Relaxed structures from a DFT study of acetic acid adsorbed on hydroxylated monoclinic HfO2(-111), with 2.3 terminal OH and 2.3 bridging OH per nm²

They can include metastable forms and reference structures, such as a clean host or a free molecule. Learned potentials proposed many of the starting structures, and made any amorphous part.

A slab (C2H16Hf36O80), relaxed in r2SCAN+rVV10 with the first 45 atoms held:
134
Lattice="11.8704 0 0 -4.9449 11.0328 0 0 0 32" pbc="T T F"
H 5.751 0.775 5.004
H 0.148 4.439 5
H 6.411 8.122 5.001
O 6.536 0.742 5.556
O 0.933 4.409 5.553
O 7.196 8.091 5.554
H 7.313 2.317 5.789
H 1.708 5.995 5.787
H -3.897 9.674 5.787
O 7.827 3.063 6.194
O 2.221 6.74 6.193
O -3.384 10.418 6.194
O 10.59 0.437 6.717
O 4.985 4.115 6.717
O -0.62 7.793 6.717
O 4.18 0.523 6.891
O -1.425 4.201 6.891
O 4.84 7.878 6.891
O 1.743 1.992 7.309
Hf 9.5 2.307 7.263
O 8.008 5.67 7.308
Hf 3.895 5.984 7.263
O 2.403 9.348 7.307
Hf -1.71 9.662 7.263
Hf 6.26 0.164 7.485
O 8.253 0.694 7.528
Hf 3.756 2.563 7.468
Hf 0.655 3.841 7.484
O 2.648 4.372 7.528
Hf -1.849 6.241 7.467
Hf 6.92 7.519 7.484
O -2.957 8.05 7.527
Hf 4.416 9.918 7.467
Hf 0.508 0.409 7.787
Hf 6.774 4.087 7.787
Hf 1.168 7.764 7.787
O 5.817 2.115 8.188
O 0.213 5.793 8.187
O 6.478 9.47 8.187
O -0.555 2.245 8.378
O 5.71 5.923 8.378
O 0.104 9.6 8.378
O 8.502 3.201 8.729
O 2.897 6.879 8.728
O -2.708 10.556 8.728
O 3.7 2.763 9.432
O -1.905 6.442 9.442
O 4.36 10.123 9.432
O 6.614 0.145 9.779
O 1.002 3.84 9.808
O 7.281 7.503 9.795
O 0.203 0.301 9.944
O 6.465 3.974 9.937
O 0.868 7.653 9.941
Hf 5.497 1.972 10.292
Hf -0.137 5.666 10.319
Hf 6.161 9.337 10.294
Hf 5.996 5.956 10.532
Hf 0.391 9.633 10.545
O 4.226 0.412 10.611
Hf -0.273 2.286 10.59
O -1.386 4.088 10.628
O 4.886 7.772 10.593
O 9.628 1.675 10.683
O 4.011 5.36 10.665
Hf 2.917 7.191 10.732
O -1.581 9.034 10.675
Hf -2.699 10.847 10.744
Hf 8.515 3.483 10.763
Hf 8.361 0.115 10.981
Hf 2.763 3.785 10.967
Hf -2.831 7.471 11.012
O 1.777 1.794 11.336
O 2.429 9.157 11.347
O 8.019 5.464 11.352
O 7.232 1.94 11.499
O 1.64 5.642 11.527
O -3.972 9.31 11.506
O 4.551 3 11.843
O 5.204 10.349 11.849
O -1.05 6.671 11.892
O -0.271 2.538 12.628
O 5.937 6.206 12.566
O 0.383 9.898 12.575
O 8.795 3.484 12.935
O 3.214 7.218 12.888
O -2.398 10.877 12.909
O 2.434 3.655 13.073
O -3.2 7.354 13.083
O 3.082 11.013 13.082
Hf 1.471 1.658 13.479
Hf 7.694 5.34 13.465
Hf 2.129 9.05 13.502
O 5.591 1.393 13.736
Hf 1.99 5.628 13.665
Hf 7.596 1.922 13.805
Hf 4.486 3.196 13.805
O 0.032 5.052 13.8
O 6.247 8.736 13.761
Hf -3.621 9.273 13.799
Hf 5.152 10.571 13.812
Hf -1.118 6.895 13.923
O 0.243 0.066 13.975
O 6.478 3.77 14.009
Hf 4.998 7.154 14.039
O 0.928 7.453 13.978
Hf -0.602 10.825 14.035
Hf -1.266 3.494 14.184
O 9.659 1.54 14.423
O 3.959 5.262 14.448
O 9.46 5.345 14.415
O -1.549 8.943 14.414
O 3.264 1.658 14.574
O 3.912 9.011 14.581
O 0.483 2.582 15.077
O 6.662 6.377 15.096
O 1.083 10.072 15.099
H 7.189 7.139 15.466
H 1.596 10.823 15.499
O 7.297 1.359 15.742
O 7.987 8.636 15.729
H 0.878 3.048 15.817
O 1.663 5.405 15.886
H 0.785 5.825 16.113
O -0.781 6.351 16.203
H -3.063 8.572 16.227
H 8.1 1.325 16.27
O -1.247 4.157 16.324
H 2.352 5.719 16.478
C -1.406 5.35 16.706
H 8.524 5.841 17.285
C -2.398 5.624 17.79
H 9.327 4.75 18.419
H -2.117 6.499 18.372

A slab (C2H16Hf36O80), relaxed in r2SCAN+rVV10 with the first 45 atoms held:
134
Lattice="11.8704 0 0 -4.9449 11.0328 0 0 0 32" pbc="T T F"
H 5.751 0.775 5.004
H 0.148 4.439 5
H 6.411 8.122 5.001
O 6.536 0.742 5.556
O 0.933 4.409 5.553
O 7.196 8.091 5.554
H 7.313 2.317 5.789
H 1.708 5.995 5.787
H -3.897 9.674 5.787
O 7.827 3.063 6.194
O 2.221 6.74 6.193
O -3.384 10.418 6.194
O 10.59 0.437 6.717
O 4.985 4.115 6.717
O -0.62 7.793 6.717
O 4.18 0.523 6.891
O -1.425 4.201 6.891
O 4.84 7.878 6.891
O 1.743 1.992 7.309
Hf 9.5 2.307 7.263
O 8.008 5.67 7.308
Hf 3.895 5.984 7.263
O 2.403 9.348 7.307
Hf -1.71 9.662 7.263
Hf 6.26 0.164 7.485
O 8.253 0.694 7.528
Hf 3.756 2.563 7.468
Hf 0.655 3.841 7.484
O 2.648 4.372 7.528
Hf -1.849 6.241 7.467
Hf 6.92 7.519 7.484
O -2.957 8.05 7.527
Hf 4.416 9.918 7.467
Hf 0.508 0.409 7.787
Hf 6.774 4.087 7.787
Hf 1.168 7.764 7.787
O 5.817 2.115 8.188
O 0.213 5.793 8.187
O 6.478 9.47 8.187
O -0.555 2.245 8.378
O 5.71 5.923 8.378
O 0.104 9.6 8.378
O 8.502 3.201 8.729
O 2.897 6.879 8.728
O -2.708 10.556 8.728
O 3.7 2.764 9.443
O -1.905 6.446 9.432
O 4.36 10.117 9.431
O 6.607 0.162 9.807
O 1.015 3.826 9.795
O 7.274 7.501 9.779
O 0.2 0.296 9.937
O 6.473 3.976 9.941
O 0.863 7.657 9.944
Hf 5.468 1.989 10.319
Hf -0.104 5.659 10.294
Hf 6.158 9.326 10.291
Hf -0.269 2.278 10.532
Hf 5.996 5.955 10.545
O 4.219 0.41 10.628
O -1.38 4.094 10.593
O 4.886 7.767 10.611
Hf 0.387 9.641 10.59
O 9.616 1.682 10.665
Hf 8.522 3.513 10.732
O 4.024 5.357 10.675
Hf 2.906 7.169 10.745
O -1.583 9.03 10.683
Hf -2.695 10.838 10.762
Hf 8.368 0.107 10.966
Hf 2.774 3.793 11.012
Hf -2.849 7.47 10.981
O 8.035 5.48 11.347
O 2.437 9.149 11.336
O 1.753 1.786 11.352
O 7.245 1.964 11.527
O 1.633 5.632 11.506
O -3.979 9.295 11.498
O -1.062 6.671 11.849
O 5.211 10.355 11.842
O 4.555 2.994 11.892
O -0.329 2.528 12.566
O 5.988 6.22 12.575
O 0.389 9.893 12.628
O 8.819 3.541 12.888
O 3.207 7.199 12.909
O -2.415 10.839 12.935
O 2.405 3.676 13.083
O -3.184 7.335 13.082
O 3.094 11.01 13.072
Hf 1.428 1.662 13.465
Hf 7.734 5.372 13.502
Hf 2.131 9.013 13.479
Hf 7.595 1.95 13.665
O 6.251 8.748 13.736
O 5.637 1.374 13.8
O -0.019 5.058 13.761
Hf 1.984 5.596 13.799
Hf -1.114 6.893 13.812
Hf -3.615 9.277 13.805
Hf 5.146 10.551 13.805
Hf 4.487 3.217 13.923
O 0.213 0.092 14.008
Hf -1.268 3.476 14.039
O 6.533 3.775 13.979
Hf 5.003 7.147 14.036
O 0.903 7.421 13.975
Hf -0.606 10.849 14.183
O 9.564 1.584 14.447
O 3.195 1.667 14.415
O 4.056 5.266 14.414
O -1.551 8.895 14.423
O -2.353 5.334 14.581
O 3.924 9.013 14.574
O 0.397 2.699 15.096
O 6.688 6.395 15.099
O 1.143 9.938 15.076
H 0.924 3.461 15.466
H 7.201 7.146 15.499
O 1.722 4.958 15.729
O 7.957 8.714 15.742
H 1.539 10.404 15.816
O 7.268 1.725 15.886
H 6.391 2.147 16.113
O 4.824 2.672 16.203
H 2.543 4.894 16.226
O 4.355 0.479 16.324
H -3.112 8.682 16.271
H 7.958 2.04 16.478
C 4.201 1.671 16.708
H 2.264 2.163 17.302
C 3.217 1.946 17.8
H 3.075 1.073 18.431
H 3.501 2.822 18.38

A slab (C2H16Hf36O80), relaxed in r2SCAN+rVV10 with the first 45 atoms held:
134
Lattice="11.8704 0 0 -4.9449 11.0328 0 0 0 32" pbc="T T F"
H 5.751 0.775 5.004
H 0.148 4.439 5
H 6.411 8.122 5.001
O 6.536 0.742 5.556
O 0.933 4.409 5.553
O 7.196 8.091 5.554
H 7.313 2.317 5.789
H 1.708 5.995 5.787
H -3.897 9.674 5.787
O 7.827 3.063 6.194
O 2.221 6.74 6.193
O -3.384 10.418 6.194
O 10.59 0.437 6.717
O 4.985 4.115 6.717
O -0.62 7.793 6.717
O 4.18 0.523 6.891
O -1.425 4.201 6.891
O 4.84 7.878 6.891
O 1.743 1.992 7.309
Hf 9.5 2.307 7.263
O 8.008 5.67 7.308
Hf 3.895 5.984 7.263
O 2.403 9.348 7.307
Hf -1.71 9.662 7.263
Hf 6.26 0.164 7.485
O 8.253 0.694 7.528
Hf 3.756 2.563 7.468
Hf 0.655 3.841 7.484
O 2.648 4.372 7.528
Hf -1.849 6.241 7.467
Hf 6.92 7.519 7.484
O -2.957 8.05 7.527
Hf 4.416 9.918 7.467
Hf 0.508 0.409 7.787
Hf 6.774 4.087 7.787
Hf 1.168 7.764 7.787
O 5.817 2.115 8.188
O 0.213 5.793 8.187
O 6.478 9.47 8.187
O -0.555 2.245 8.378
O 5.71 5.923 8.378
O 0.104 9.6 8.378
O 8.502 3.201 8.729
O 2.897 6.879 8.728
O -2.708 10.556 8.728
O 3.7 2.778 9.444
O -1.9 6.445 9.433
O 4.359 10.129 9.432
O 6.61 0.165 9.798
O 1.02 3.825 9.803
O 7.275 7.504 9.777
O 0.202 0.301 9.938
O 6.473 3.976 9.946
O 0.866 7.651 9.943
Hf 5.465 1.995 10.327
Hf -0.101 5.652 10.297
Hf 6.152 9.33 10.291
Hf -0.264 2.283 10.544
Hf 5.999 5.957 10.544
Hf 0.391 9.64 10.545
O 4.215 0.408 10.602
O -1.38 4.094 10.599
O 4.88 7.771 10.595
O 9.618 1.685 10.676
Hf 8.518 3.507 10.743
O 4.029 5.356 10.7
Hf 2.907 7.17 10.749
O -1.582 9.033 10.681
Hf -2.703 10.845 10.752
Hf 8.36 0.116 10.975
Hf 2.787 3.777 11.035
Hf -2.848 7.473 10.979
O 8.041 5.48 11.346
O 2.426 9.158 11.337
O 1.76 1.789 11.364
O 7.236 1.958 11.54
O 1.641 5.621 11.524
O -3.984 9.298 11.495
O -1.056 6.671 11.849
O 5.201 10.358 11.847
O 4.536 2.95 11.906
O -0.303 2.539 12.577
O 6.014 6.275 12.56
O 0.394 9.931 12.58
O 8.825 3.542 12.899
O 3.196 7.246 12.902
O -2.415 10.843 12.9
O 2.42 3.644 13.136
O -3.171 7.35 13.081
O 3.077 11.024 13.088
Hf 1.462 1.67 13.5
Hf 7.735 5.381 13.5
Hf 2.136 9.036 13.487
Hf 7.587 1.965 13.713
O 6.253 8.776 13.748
O -0.012 5.075 13.772
Hf 1.991 5.617 13.794
Hf -1.112 6.893 13.81
Hf -3.623 9.286 13.803
Hf 5.149 10.576 13.808
O 5.629 1.396 13.899
O 6.52 3.794 13.923
O 0.227 0.106 14.009
Hf 4.476 3.233 13.989
Hf -1.257 3.479 14.042
Hf 5.004 7.168 14.022
O 0.901 7.45 13.978
Hf -0.613 10.818 14.057
O 4.062 5.314 14.325
O 9.6 1.588 14.434
O -1.544 8.925 14.418
O 3.216 1.561 14.542
O -2.35 5.347 14.575
O 3.915 9.041 14.578
O 0.413 2.714 15.106
O 6.679 6.404 15.088
O 1.058 9.971 15.11
H 0.941 3.478 15.472
H 7.194 7.146 15.5
O 1.773 4.971 15.716
O -3.902 8.708 15.735
H 1.561 10.578 15.666
O 7.369 1.563 15.851
O 4.563 3.262 16.134
H 2.611 4.827 16.17
H -3.106 8.664 16.271
H 6.439 1.552 16.386
H 8.136 1.594 16.429
C 4.413 2.294 16.95
O 5.237 1.351 17.056
H 2.322 2.125 17.147
C 3.182 2.293 17.802
H 3.047 3.273 18.261
H 3.224 1.518 18.562

A slab (C2H16Hf36O80), relaxed in r2SCAN+rVV10 with the first 45 atoms held:
134
Lattice="11.8704 0 0 -4.9449 11.0328 0 0 0 32" pbc="T T F"
H 5.751 0.775 5.004
H 0.148 4.439 5
H 6.411 8.122 5.001
O 6.536 0.742 5.556
O 0.933 4.409 5.553
O 7.196 8.091 5.554
H 7.313 2.317 5.789
H 1.708 5.995 5.787
H -3.897 9.674 5.787
O 7.827 3.063 6.194
O 2.221 6.74 6.193
O -3.384 10.418 6.194
O 10.59 0.437 6.717
O 4.985 4.115 6.717
O -0.62 7.793 6.717
O 4.18 0.523 6.891
O -1.425 4.201 6.891
O 4.84 7.878 6.891
O 1.743 1.992 7.309
Hf 9.5 2.307 7.263
O 8.008 5.67 7.308
Hf 3.895 5.984 7.263
O 2.403 9.348 7.307
Hf -1.71 9.662 7.263
Hf 6.26 0.164 7.485
O 8.253 0.694 7.528
Hf 3.756 2.563 7.468
Hf 0.655 3.841 7.484
O 2.648 4.372 7.528
Hf -1.849 6.241 7.467
Hf 6.92 7.519 7.484
O -2.957 8.05 7.527
Hf 4.416 9.918 7.467
Hf 0.508 0.409 7.787
Hf 6.774 4.087 7.787
Hf 1.168 7.764 7.787
O 5.817 2.115 8.188
O 0.213 5.793 8.187
O 6.478 9.47 8.187
O -0.555 2.245 8.378
O 5.71 5.923 8.378
O 0.104 9.6 8.378
O 8.502 3.201 8.729
O 2.897 6.879 8.728
O -2.708 10.556 8.728
O 3.697 2.769 9.432
O -1.906 6.453 9.443
O 4.364 10.12 9.434
O 6.614 0.145 9.78
O 1.004 3.837 9.794
O 7.284 7.504 9.801
O 0.206 0.295 9.942
O 6.469 3.978 9.938
O 0.867 7.655 9.942
Hf 5.492 1.974 10.292
Hf -0.136 5.67 10.323
Hf 6.162 9.329 10.298
Hf -0.269 2.281 10.543
Hf 6.003 5.959 10.544
Hf 0.394 9.632 10.543
O 4.222 0.415 10.607
O -1.387 4.087 10.615
O 4.886 7.771 10.606
O 9.626 1.677 10.676
O 4.017 5.361 10.676
Hf 2.912 7.179 10.744
O -1.58 9.037 10.693
Hf -2.7 10.849 10.749
Hf 8.507 3.49 10.753
Hf 8.363 0.116 10.982
Hf 2.753 3.795 10.976
Hf -2.823 7.459 11.03
O 1.767 1.802 11.344
O 8.03 5.467 11.365
O 2.436 9.152 11.352
O 7.229 1.942 11.496
O 1.632 5.634 11.521
O -3.967 9.3 11.524
O 4.543 3.004 11.842
O -1.061 6.653 11.898
O 5.212 10.356 11.851
O -0.275 2.546 12.577
O 5.973 6.222 12.575
O 0.403 9.925 12.565
O 8.792 3.492 12.903
O 3.21 7.211 12.909
O -2.419 10.918 12.906
O 2.416 3.663 13.084
O -3.182 7.325 13.132
O 3.09 11.02 13.084
Hf 1.468 1.687 13.5
Hf 7.725 5.347 13.508
Hf 2.129 9.045 13.505
O 5.596 1.404 13.738
Hf 1.98 5.628 13.737
Hf 7.587 1.925 13.803
Hf 4.494 3.213 13.801
O 0.005 5.068 13.82
O 6.252 8.755 13.767
Hf -3.619 9.294 13.8
Hf 5.151 10.57 13.814
O 0.24 0.101 14.01
Hf -1.276 3.464 14.038
O 6.498 3.772 14.008
Hf -1.135 6.883 13.961
Hf 5.01 7.153 14.04
O 0.916 7.46 13.971
Hf -0.609 10.84 14.009
O 9.664 1.569 14.421
O 4.033 5.245 14.406
O -1.551 8.988 14.351
O 3.259 1.68 14.575
O 9.489 5.258 14.55
O 3.914 9.023 14.576
O 0.411 2.697 15.116
O 6.672 6.386 15.101
O 1.054 10.068 15.106
H 0.919 3.415 15.541
H 7.201 7.137 15.488
H 1.574 10.817 15.501
O 7.298 1.33 15.732
O -3.856 8.649 15.722
O 1.797 5.165 15.807
H 2.695 5.029 16.133
O -0.905 6.936 16.137
H -3.023 8.501 16.18
H 8.091 1.288 16.273
H 1.269 6.138 16.638
C -0.179 7.402 17.038
H -0.556 9.445 17.237
O 0.983 6.936 17.309
C -0.644 8.553 17.863
H -1.692 8.427 18.131
H -0.03 8.681 18.75

A slab (C2H16Hf36O80), relaxed in r2SCAN+rVV10 with the first 45 atoms held:
134
Lattice="11.8704 0 0 -4.9449 11.0328 0 0 0 32" pbc="T T F"
H 5.751 0.775 5.004
H 0.148 4.439 5
H 6.411 8.122 5.001
O 6.536 0.742 5.556
O 0.933 4.409 5.553
O 7.196 8.091 5.554
H 7.313 2.317 5.789
H 1.708 5.995 5.787
H -3.897 9.674 5.787
O 7.827 3.063 6.194
O 2.221 6.74 6.193
O -3.384 10.418 6.194
O 10.59 0.437 6.717
O 4.985 4.115 6.717
O -0.62 7.793 6.717
O 4.18 0.523 6.891
O -1.425 4.201 6.891
O 4.84 7.878 6.891
O 1.743 1.992 7.309
Hf 9.5 2.307 7.263
O 8.008 5.67 7.308
Hf 3.895 5.984 7.263
O 2.403 9.348 7.307
Hf -1.71 9.662 7.263
Hf 6.26 0.164 7.485
O 8.253 0.694 7.528
Hf 3.756 2.563 7.468
Hf 0.655 3.841 7.484
O 2.648 4.372 7.528
Hf -1.849 6.241 7.467
Hf 6.92 7.519 7.484
O -2.957 8.05 7.527
Hf 4.416 9.918 7.467
Hf 0.508 0.409 7.787
Hf 6.774 4.087 7.787
Hf 1.168 7.764 7.787
O 5.817 2.115 8.188
O 0.213 5.793 8.187
O 6.478 9.47 8.187
O -0.555 2.245 8.378
O 5.71 5.923 8.378
O 0.104 9.6 8.378
O 8.502 3.201 8.729
O 2.897 6.879 8.728
O -2.708 10.556 8.728
O 3.7 2.768 9.433
O -1.905 6.44 9.431
O 4.36 10.119 9.442
O 6.62 0.148 9.795
O 1.009 3.823 9.779
O 7.267 7.518 9.808
O 0.208 0.298 9.941
O 6.468 3.979 9.945
O 0.86 7.651 9.937
Hf 5.501 1.982 10.295
Hf -0.108 5.649 10.292
Hf 6.128 9.344 10.319
Hf -0.269 2.277 10.545
Hf 0.391 9.633 10.532
O 4.225 0.417 10.593
O -1.379 4.09 10.611
Hf 5.993 5.963 10.59
O 4.879 7.765 10.628
O 9.629 1.679 10.675
Hf 8.511 3.492 10.745
O 4.022 5.353 10.683
O -1.594 9.038 10.665
Hf -2.688 10.868 10.732
Hf 2.91 7.16 10.762
Hf 8.379 0.116 11.011
Hf 2.756 3.793 10.982
Hf -2.842 7.462 10.966
O 1.769 1.802 11.347
O 8.042 5.471 11.336
O 2.413 9.141 11.351
O 7.238 1.955 11.506
O 1.626 5.618 11.498
O -3.966 9.319 11.527
O 4.543 2.994 11.849
O -1.054 6.678 11.843
O 5.215 10.349 11.892
O -0.277 2.543 12.575
O 5.994 6.215 12.628
O 0.331 9.883 12.566
O 8.812 3.521 12.909
O 3.19 7.162 12.935
O -2.392 10.896 12.888
O 2.421 3.658 13.083
O -3.172 7.333 13.072
O 3.065 11.032 13.082
Hf 1.469 1.694 13.502
Hf 7.737 5.335 13.479
Hf 2.089 9.018 13.464
O -0.014 5.071 13.736
Hf -3.615 9.305 13.665
O 5.587 1.38 13.761
Hf 7.589 1.918 13.799
Hf 4.491 3.215 13.812
Hf 1.991 5.599 13.805
Hf -1.119 6.874 13.805
O 6.297 8.73 13.799
Hf 5.148 10.572 13.922
O 0.268 0.098 13.978
Hf -1.262 3.47 14.035
O 6.508 3.743 13.976
O 0.873 7.447 14.008
Hf -0.608 10.831 14.039
Hf 4.999 7.171 14.184
O 9.661 1.588 14.413
O 4.054 5.218 14.423
O -1.646 8.94 14.447
O 3.855 9.023 14.414
O 3.252 1.656 14.581
O -2.341 5.335 14.574
O 0.423 2.717 15.099
O 6.748 6.26 15.077
O 1.057 10.054 15.096
H 0.935 3.468 15.499
H 1.584 10.817 15.465
O 7.327 1.277 15.729
O 1.691 5.037 15.742
H 7.144 6.728 15.815
O -3.944 9.078 15.884
H 7.047 9.498 16.111
H 8.148 1.211 16.226
O 5.486 10.028 16.203
H 2.493 5.005 16.271
O 5.017 7.835 16.324
H -3.256 9.392 16.478
C 4.852 9.029 16.7
H 2.902 9.512 17.249
C 3.845 9.309 17.768
H 4.111 10.192 18.344
H 3.696 8.441 18.406

A slab (C2H16Hf36O80), relaxed in r2SCAN+rVV10 with the first 45 atoms held:
134
Lattice="11.8704 0 0 -4.9449 11.0328 0 0 0 32" pbc="T T F"
H 5.751 0.775 5.004
H 0.148 4.439 5
H 6.411 8.122 5.001
O 6.536 0.742 5.556
O 0.933 4.409 5.553
O 7.196 8.091 5.554
H 7.313 2.317 5.789
H 1.708 5.995 5.787
H -3.897 9.674 5.787
O 7.827 3.063 6.194
O 2.221 6.74 6.193
O -3.384 10.418 6.194
O 10.59 0.437 6.717
O 4.985 4.115 6.717
O -0.62 7.793 6.717
O 4.18 0.523 6.891
O -1.425 4.201 6.891
O 4.84 7.878 6.891
O 1.743 1.992 7.309
Hf 9.5 2.307 7.263
O 8.008 5.67 7.308
Hf 3.895 5.984 7.263
O 2.403 9.348 7.307
Hf -1.71 9.662 7.263
Hf 6.26 0.164 7.485
O 8.253 0.694 7.528
Hf 3.756 2.563 7.468
Hf 0.655 3.841 7.484
O 2.648 4.372 7.528
Hf -1.849 6.241 7.467
Hf 6.92 7.519 7.484
O -2.957 8.05 7.527
Hf 4.416 9.918 7.467
Hf 0.508 0.409 7.787
Hf 6.774 4.087 7.787
Hf 1.168 7.764 7.787
O 5.817 2.115 8.188
O 0.213 5.793 8.187
O 6.478 9.47 8.187
O -0.555 2.245 8.378
O 5.71 5.923 8.378
O 0.104 9.6 8.378
O 8.502 3.201 8.729
O 2.897 6.879 8.728
O -2.708 10.556 8.728
O 3.699 2.774 9.433
O -1.905 6.456 9.443
O 4.366 10.123 9.433
O 6.615 0.148 9.777
O 1.005 3.843 9.798
O 7.286 7.503 9.803
O 0.206 0.295 9.943
O 6.467 3.979 9.938
O 0.868 7.653 9.946
Hf 5.491 1.975 10.292
Hf -0.141 5.673 10.327
Hf 6.164 9.329 10.297
Hf -0.27 2.285 10.544
Hf 6.001 5.96 10.544
Hf 0.394 9.635 10.544
O 4.219 0.416 10.595
O -1.39 4.085 10.602
O 4.886 7.771 10.599
O 9.629 1.677 10.681
O 4.013 5.363 10.676
Hf 2.913 7.185 10.742
O -1.576 9.034 10.701
Hf -2.697 10.847 10.749
Hf 8.507 3.49 10.753
Hf 8.363 0.118 10.979
Hf 2.755 3.794 10.976
Hf -2.818 7.454 11.035
O 1.766 1.803 11.337
O 2.436 9.158 11.346
O 8.026 5.466 11.364
O 7.227 1.943 11.495
O 1.631 5.636 11.54
O -3.964 9.298 11.524
O 4.541 3.003 11.847
O 5.209 10.349 11.849
O -1.069 6.627 11.906
O -0.266 2.576 12.58
O 5.962 6.216 12.577
O 0.409 9.953 12.56
O 8.795 3.488 12.901
O 3.22 7.22 12.899
O -2.409 10.923 12.902
O 2.417 3.669 13.088
O -3.185 7.322 13.136
O 3.094 11.028 13.081
Hf 1.476 1.681 13.487
Hf 7.728 5.347 13.5
Hf 2.13 9.059 13.5
O 5.593 1.421 13.749
Hf 1.982 5.643 13.713
Hf 7.587 1.931 13.803
Hf 4.489 3.221 13.808
O 6.254 8.753 13.772
Hf -3.614 9.294 13.794
Hf 5.153 10.571 13.81
O 0.024 5.073 13.9
O 0.915 7.471 13.923
O 0.241 0.095 13.978
O 6.492 3.783 14.009
Hf -1.129 6.91 13.989
Hf 5.009 7.157 14.042
Hf -0.601 10.845 14.022
Hf -1.273 3.463 14.057
O -1.543 8.991 14.326
O 9.666 1.569 14.418
O 3.996 5.266 14.434
O 9.481 5.239 14.543
O 3.255 1.686 14.578
O 3.916 9.025 14.575
O 0.398 2.616 15.11
O 6.679 6.392 15.106
O 1.075 10.081 15.088
H 7.206 7.156 15.472
H 1.589 10.823 15.5
O 7.309 1.352 15.735
H 0.902 3.224 15.664
O -3.832 8.648 15.716
O 1.766 5.24 15.85
O -1.042 6.939 16.136
H -2.995 8.505 16.171
H 8.105 1.307 16.271
H 0.836 5.23 16.387
H 2.534 5.27 16.427
C -1.187 5.974 16.954
O -0.362 5.032 17.059
H 8.59 5.835 17.16
C -2.414 5.974 17.812
H -2.528 6.946 18.294
H 9.491 5.183 18.556

A slab (C2H16Hf36O80), relaxed in r2SCAN+rVV10 with the first 45 atoms held:
134
Lattice="11.8704 0 0 -4.9449 11.0328 0 0 0 32" pbc="T T F"
H 5.751 0.775 5.004
H 0.148 4.439 5
H 6.411 8.122 5.001
O 6.536 0.742 5.556
O 0.933 4.409 5.553
O 7.196 8.091 5.554
H 7.313 2.317 5.789
H 1.708 5.995 5.787
H -3.897 9.674 5.787
O 7.827 3.063 6.194
O 2.221 6.74 6.193
O -3.384 10.418 6.194
O 10.59 0.437 6.717
O 4.985 4.115 6.717
O -0.62 7.793 6.717
O 4.18 0.523 6.891
O -1.425 4.201 6.891
O 4.84 7.878 6.891
O 1.743 1.992 7.309
Hf 9.5 2.307 7.263
O 8.008 5.67 7.308
Hf 3.895 5.984 7.263
O 2.403 9.348 7.307
Hf -1.71 9.662 7.263
Hf 6.26 0.164 7.485
O 8.253 0.694 7.528
Hf 3.756 2.563 7.468
Hf 0.655 3.841 7.484
O 2.648 4.372 7.528
Hf -1.849 6.241 7.467
Hf 6.92 7.519 7.484
O -2.957 8.05 7.527
Hf 4.416 9.918 7.467
Hf 0.508 0.409 7.787
Hf 6.774 4.087 7.787
Hf 1.168 7.764 7.787
O 5.817 2.115 8.188
O 0.213 5.793 8.187
O 6.478 9.47 8.187
O -0.555 2.245 8.378
O 5.71 5.923 8.378
O 0.104 9.6 8.378
O 8.502 3.201 8.729
O 2.897 6.879 8.728
O -2.708 10.556 8.728
O 3.697 2.77 9.432
O -1.906 6.453 9.443
O 4.364 10.12 9.434
O 6.614 0.145 9.779
O 1.003 3.837 9.794
O 7.284 7.504 9.801
O 0.206 0.295 9.942
O 6.469 3.978 9.938
O 0.867 7.655 9.942
Hf 5.491 1.974 10.292
Hf -0.136 5.67 10.324
Hf 6.162 9.329 10.298
Hf -0.269 2.281 10.543
Hf 6.002 5.959 10.544
Hf 0.393 9.632 10.543
O 4.221 0.415 10.607
O -1.387 4.087 10.615
O 4.886 7.771 10.606
O 9.626 1.677 10.675
O 4.017 5.361 10.676
Hf 2.912 7.18 10.744
O -1.58 9.037 10.694
Hf -2.7 10.849 10.749
Hf 8.507 3.49 10.753
Hf 8.362 0.116 10.981
Hf 2.753 3.795 10.976
Hf -2.823 7.459 11.03
O 1.767 1.802 11.344
O 8.029 5.467 11.365
O 2.435 9.152 11.352
O 7.228 1.942 11.496
O 1.632 5.634 11.522
O -3.967 9.3 11.525
O 4.543 3.004 11.842
O -1.062 6.653 11.898
O 5.212 10.356 11.851
O -0.275 2.546 12.577
O 5.972 6.221 12.575
O 0.402 9.925 12.565
O 8.791 3.492 12.902
O 3.21 7.211 12.909
O -2.419 10.918 12.907
O 2.415 3.663 13.085
O -3.182 7.325 13.133
O 3.09 11.02 13.084
Hf 1.468 1.687 13.5
Hf 7.725 5.347 13.507
Hf 2.128 9.046 13.505
O 5.595 1.405 13.739
Hf 1.979 5.63 13.736
Hf 7.586 1.925 13.803
Hf 4.493 3.214 13.802
O 0.006 5.068 13.821
O 6.252 8.754 13.765
Hf -3.619 9.294 13.801
Hf 5.151 10.57 13.814
O 0.24 0.101 14.01
Hf -1.276 3.464 14.037
O 6.498 3.772 14.007
Hf -1.136 6.883 13.962
Hf 5.009 7.153 14.04
O 0.915 7.46 13.968
Hf -0.608 10.841 14.01
O 9.664 1.569 14.42
O 4.032 5.245 14.406
O -1.553 8.989 14.353
O 9.488 5.256 14.549
O 3.258 1.68 14.576
O 3.914 9.023 14.576
O 0.41 2.696 15.117
O 6.671 6.386 15.101
O 1.053 10.066 15.106
H 0.917 3.412 15.544
H 7.199 7.137 15.488
H 1.574 10.814 15.503
O 7.299 1.33 15.732
O -3.86 8.652 15.723
O 1.799 5.183 15.812
H 2.697 5.045 16.136
O -0.907 6.928 16.133
H -3.032 8.508 16.191
H 8.092 1.288 16.273
H 1.276 6.151 16.634
C -0.186 7.405 17.034
H -0.816 9.396 17.203
O 0.982 6.955 17.304
C -0.683 8.539 17.866
H -1.659 8.285 18.282
H 0.015 8.793 18.657
